Relaxed structures from a DFT study of CH2CH2CHC adsorbed on Ru(0001)

They can include metastable forms and reference structures, such as a clean host or a free molecule. Learned potentials proposed many of the starting structures, and made any amorphous part.

A slab (C4H5Ru64), relaxed in rev-vdW-DF2 with the first 32 atoms held:
73
Lattice="10.8425 0 0 -5.4212 9.3898 0 0 0 22.5" pbc="T T F"
Ru 0 1.565 6
Ru 2.711 1.565 6
Ru 5.421 1.565 6
Ru 8.132 1.565 6
Ru -1.355 3.912 6
Ru 1.355 3.912 6
Ru 4.066 3.912 6
Ru 6.777 3.912 6
Ru -2.711 6.26 6
Ru 0 6.26 6
Ru 2.711 6.26 6
Ru 5.421 6.26 6
Ru -4.066 8.607 6
Ru -1.355 8.607 6
Ru 1.355 8.607 6
Ru 4.066 8.607 6
Ru 1.355 0.783 8.138
Ru 4.066 0.783 8.138
Ru 6.777 0.783 8.138
Ru 9.487 0.783 8.138
Ru 0 3.13 8.138
Ru 2.711 3.13 8.138
Ru 5.421 3.13 8.138
Ru 8.132 3.13 8.138
Ru -1.355 5.477 8.138
Ru 1.355 5.477 8.138
Ru 4.066 5.477 8.138
Ru 6.777 5.477 8.138
Ru -2.711 7.825 8.138
Ru 0 7.825 8.138
Ru 2.711 7.825 8.138
Ru 5.421 7.825 8.138
Ru -4.06 8.597 10.24
Ru -0.001 1.564 10.263
Ru 2.72 1.564 10.264
Ru 5.433 1.566 10.252
Ru 8.132 1.561 10.273
Ru -1.347 3.909 10.268
Ru 1.36 3.91 10.27
Ru 4.072 3.906 10.27
Ru 6.783 3.898 10.272
Ru -2.715 6.257 10.277
Ru 0.006 6.257 10.276
Ru 2.716 6.258 10.27
Ru 5.428 6.263 10.277
Ru -1.358 8.616 10.276
Ru 1.363 8.605 10.266
Ru 4.082 8.595 10.272
Ru 1.352 0.838 12.35
Ru 6.794 0.774 12.322
Ru 9.454 0.801 12.327
Ru -0.006 3.133 12.329
Ru 5.42 3.134 12.324
Ru 8.145 3.127 12.329
Ru 2.717 3.15 12.331
Ru 6.772 5.42 12.333
Ru -1.362 5.477 12.333
Ru 1.363 5.472 12.334
Ru 4.071 5.48 12.342
Ru -0.015 7.803 12.328
Ru 2.742 7.825 12.339
Ru 4.084 0.79 12.389
Ru -2.641 7.776 12.402
Ru 5.354 7.788 12.424
C -4.046 8.548 13.604
C 1.437 0.238 14.517
C 4.02 0.394 14.508
H -1.138 8.722 14.685
H 4.838 0.993 14.941
H 0.511 0.488 15.052
C 2.699 0.725 15.197
H 2.607 1.82 15.318
H 2.712 0.311 16.229

A slab (C4H5Ru64), relaxed in rev-vdW-DF2 with the first 32 atoms held:
73
Lattice="10.8425 0 0 -5.4212 9.3898 0 0 0 22.5" pbc="T T F"
Ru 0 1.565 6
Ru 2.711 1.565 6
Ru 5.421 1.565 6
Ru 8.132 1.565 6
Ru -1.355 3.912 6
Ru 1.355 3.912 6
Ru 4.066 3.912 6
Ru 6.777 3.912 6
Ru -2.711 6.26 6
Ru 0 6.26 6
Ru 2.711 6.26 6
Ru 5.421 6.26 6
Ru -4.066 8.607 6
Ru -1.355 8.607 6
Ru 1.355 8.607 6
Ru 4.066 8.607 6
Ru 1.355 0.783 8.138
Ru 4.066 0.783 8.138
Ru 6.777 0.783 8.138
Ru 9.487 0.783 8.138
Ru 0 3.13 8.138
Ru 2.711 3.13 8.138
Ru 5.421 3.13 8.138
Ru 8.132 3.13 8.138
Ru -1.355 5.477 8.138
Ru 1.355 5.477 8.138
Ru 4.066 5.477 8.138
Ru 6.777 5.477 8.138
Ru -2.711 7.825 8.138
Ru 0 7.825 8.138
Ru 2.711 7.825 8.138
Ru 5.421 7.825 8.138
Ru 1.369 3.916 10.239
Ru 0 1.549 10.259
Ru 2.711 1.572 10.275
Ru 5.426 1.564 10.27
Ru 8.132 1.559 10.28
Ru -1.347 3.92 10.266
Ru 4.065 3.91 10.283
Ru 6.78 3.906 10.272
Ru 2.72 6.25 10.267
Ru -2.7 6.26 10.267
Ru 0.011 6.261 10.255
Ru 5.43 6.261 10.277
Ru -4.057 8.596 10.269
Ru -1.349 8.602 10.268
Ru 1.359 8.605 10.275
Ru 4.07 8.607 10.27
Ru 1.357 0.731 12.325
Ru 4.052 0.803 12.339
Ru 6.764 0.766 12.334
Ru 9.484 0.758 12.33
Ru -0.022 3.079 12.331
Ru 5.393 3.127 12.34
Ru 4.099 5.498 12.334
Ru 6.749 5.493 12.317
Ru -2.701 7.842 12.33
Ru 0.008 7.801 12.332
Ru 2.711 7.815 12.339
Ru 5.418 7.835 12.329
Ru 2.768 3.092 12.422
Ru 8.158 3.145 12.368
Ru -1.407 5.449 12.381
Ru 1.351 5.559 12.4
C 1.367 3.957 13.605
H 8.35 3.515 14.281
C -1.943 4.538 14.26
C 0.388 3.454 14.5
H -2.67 5.194 14.772
H 0.63 2.533 15.044
C -0.684 4.333 15.131
H -0.259 5.327 15.35
H -0.985 3.889 16.097

A slab (C4H5Ru64), relaxed in rev-vdW-DF2 with the first 32 atoms held:
73
Lattice="10.8425 0 0 -5.4212 9.3898 0 0 0 22.5" pbc="T T F"
Ru 0 1.565 6
Ru 2.711 1.565 6
Ru 5.421 1.565 6
Ru 8.132 1.565 6
Ru -1.355 3.912 6
Ru 1.355 3.912 6
Ru 4.066 3.912 6
Ru 6.777 3.912 6
Ru -2.711 6.26 6
Ru 0 6.26 6
Ru 2.711 6.26 6
Ru 5.421 6.26 6
Ru -4.066 8.607 6
Ru -1.355 8.607 6
Ru 1.355 8.607 6
Ru 4.066 8.607 6
Ru 1.355 0.783 8.138
Ru 4.066 0.783 8.138
Ru 6.777 0.783 8.138
Ru 9.487 0.783 8.138
Ru 0 3.13 8.138
Ru 2.711 3.13 8.138
Ru 5.421 3.13 8.138
Ru 8.132 3.13 8.138
Ru -1.355 5.477 8.138
Ru 1.355 5.477 8.138
Ru 4.066 5.477 8.138
Ru 6.777 5.477 8.138
Ru -2.711 7.825 8.138
Ru 0 7.825 8.138
Ru 2.711 7.825 8.138
Ru 5.421 7.825 8.138
Ru 4.073 8.616 10.233
Ru 0.001 1.558 10.274
Ru 2.725 1.568 10.273
Ru 5.419 1.569 10.269
Ru 8.146 1.555 10.268
Ru -1.347 3.904 10.267
Ru 1.359 3.908 10.281
Ru 4.072 3.901 10.276
Ru 6.785 3.905 10.27
Ru -2.701 6.256 10.271
Ru 0.01 6.253 10.274
Ru 2.719 6.273 10.259
Ru 5.434 6.259 10.273
Ru -4.059 8.602 10.276
Ru -1.351 8.6 10.276
Ru 1.358 8.613 10.259
Ru 1.393 0.799 12.327
Ru 4.07 0.776 12.331
Ru 6.744 0.799 12.323
Ru -0.016 3.097 12.34
Ru 2.704 3.105 12.329
Ru 5.437 3.118 12.327
Ru 8.137 3.114 12.34
Ru 4.105 5.426 12.336
Ru -1.363 5.464 12.33
Ru 6.815 5.455 12.325
Ru -2.706 7.821 12.333
Ru -0.038 7.84 12.323
Ru 9.5 0.846 12.425
Ru 1.393 5.485 12.368
Ru 2.618 7.771 12.414
Ru 5.452 7.773 12.38
C 4.025 8.645 13.604
C 2.348 6.736 14.287
H 4.238 5.574 14.375
H 1.761 5.756 14.372
C 4.614 7.754 14.527
C 3.774 6.525 14.822
H 1.774 7.432 14.92
H 5.378 8.069 15.245
H 3.792 6.261 15.899

A slab (C4H5Ru64), relaxed in rev-vdW-DF2 with the first 32 atoms held:
73
Lattice="10.8425 0 0 -5.4212 9.3898 0 0 0 22.5" pbc="T T F"
Ru 0 1.565 6
Ru 2.711 1.565 6
Ru 5.421 1.565 6
Ru 8.132 1.565 6
Ru -1.355 3.912 6
Ru 1.355 3.912 6
Ru 4.066 3.912 6
Ru 6.777 3.912 6
Ru -2.711 6.26 6
Ru 0 6.26 6
Ru 2.711 6.26 6
Ru 5.421 6.26 6
Ru -4.066 8.607 6
Ru -1.355 8.607 6
Ru 1.355 8.607 6
Ru 4.066 8.607 6
Ru 1.355 0.783 8.138
Ru 4.066 0.783 8.138
Ru 6.777 0.783 8.138
Ru 9.487 0.783 8.138
Ru 0 3.13 8.138
Ru 2.711 3.13 8.138
Ru 5.421 3.13 8.138
Ru 8.132 3.13 8.138
Ru -1.355 5.477 8.138
Ru 1.355 5.477 8.138
Ru 4.066 5.477 8.138
Ru 6.777 5.477 8.138
Ru -2.711 7.825 8.138
Ru 0 7.825 8.138
Ru 2.711 7.825 8.138
Ru 5.421 7.825 8.138
Ru 0.009 1.552 10.247
Ru 2.696 1.551 10.263
Ru 5.425 1.561 10.268
Ru 8.142 1.56 10.262
Ru -1.349 3.918 10.273
Ru 1.353 3.912 10.28
Ru 4.084 3.922 10.256
Ru 6.775 3.909 10.269
Ru -2.701 6.259 10.277
Ru 0.008 6.252 10.272
Ru 2.713 6.251 10.268
Ru 5.428 6.25 10.274
Ru -4.069 8.616 10.278
Ru -1.356 8.606 10.274
Ru 1.365 8.604 10.263
Ru 4.076 8.601 10.261
Ru 4.089 0.751 12.323
Ru 6.805 0.782 12.331
Ru 2.743 3.136 12.34
Ru 5.453 3.134 12.317
Ru 8.102 3.15 12.322
Ru -1.358 5.493 12.336
Ru 1.36 5.494 12.337
Ru 4.072 5.488 12.324
Ru 6.783 5.479 12.329
Ru -2.714 7.823 12.339
Ru 0.012 7.823 12.325
Ru 2.711 7.822 12.336
Ru 5.434 7.791 12.329
Ru 9.383 0.726 12.385
Ru -0.008 3.198 12.389
Ru 1.453 0.8 12.528
C -0.13 1.485 13.591
H 3.112 2.841 14.125
C 2.414 1.895 14.248
C 0.026 2.452 14.598
H 3.159 1.218 14.71
H -0.835 2.837 15.154
C 1.362 2.369 15.272
H 1.659 3.329 15.728
H 1.29 1.633 16.096

A slab (C4H5Ru64), relaxed in rev-vdW-DF2 with the first 32 atoms held:
73
Lattice="10.8425 0 0 -5.4212 9.3898 0 0 0 22.5" pbc="T T F"
Ru 0 1.565 6
Ru 2.711 1.565 6
Ru 5.421 1.565 6
Ru 8.132 1.565 6
Ru -1.355 3.912 6
Ru 1.355 3.912 6
Ru 4.066 3.912 6
Ru 6.777 3.912 6
Ru -2.711 6.26 6
Ru 0 6.26 6
Ru 2.711 6.26 6
Ru 5.421 6.26 6
Ru -4.066 8.607 6
Ru -1.355 8.607 6
Ru 1.355 8.607 6
Ru 4.066 8.607 6
Ru 1.355 0.783 8.138
Ru 4.066 0.783 8.138
Ru 6.777 0.783 8.138
Ru 9.487 0.783 8.138
Ru 0 3.13 8.138
Ru 2.711 3.13 8.138
Ru 5.421 3.13 8.138
Ru 8.132 3.13 8.138
Ru -1.355 5.477 8.138
Ru 1.355 5.477 8.138
Ru 4.066 5.477 8.138
Ru 6.777 5.477 8.138
Ru -2.711 7.825 8.138
Ru 0 7.825 8.138
Ru 2.711 7.825 8.138
Ru 5.421 7.825 8.138
Ru 1.351 8.597 10.234
Ru 0.013 1.565 10.276
Ru 2.706 1.564 10.269
Ru 5.419 1.56 10.259
Ru 8.125 1.551 10.259
Ru -1.35 3.911 10.281
Ru 1.36 3.898 10.273
Ru 4.075 3.912 10.276
Ru 6.788 3.907 10.274
Ru -2.699 6.257 10.267
Ru 0.006 6.262 10.274
Ru 2.719 6.256 10.276
Ru 5.429 6.253 10.271
Ru -4.055 8.604 10.27
Ru -1.34 8.6 10.268
Ru 4.073 8.597 10.273
Ru 1.373 0.775 12.327
Ru 4.035 0.802 12.323
Ru 9.552 0.774 12.336
Ru 0.018 3.148 12.329
Ru 2.718 3.13 12.331
Ru 5.389 3.155 12.323
Ru 1.36 5.436 12.327
Ru -1.335 5.507 12.34
Ru 4.072 5.475 12.333
Ru 6.784 5.49 12.331
Ru -2.695 7.828 12.34
Ru 5.46 7.803 12.325
Ru 6.777 0.889 12.415
Ru 8.145 3.093 12.368
Ru -0.049 7.781 12.425
Ru 2.772 7.823 12.38
C 1.302 8.623 13.602
C 7.538 1.638 14.29
H 9.487 0.582 14.382
H 8.095 2.634 14.376
C 2.366 8.555 14.528
C 8.431 0.507 14.828
H 6.646 1.79 14.92
H 2.473 7.735 15.245
H 8.665 0.621 15.905
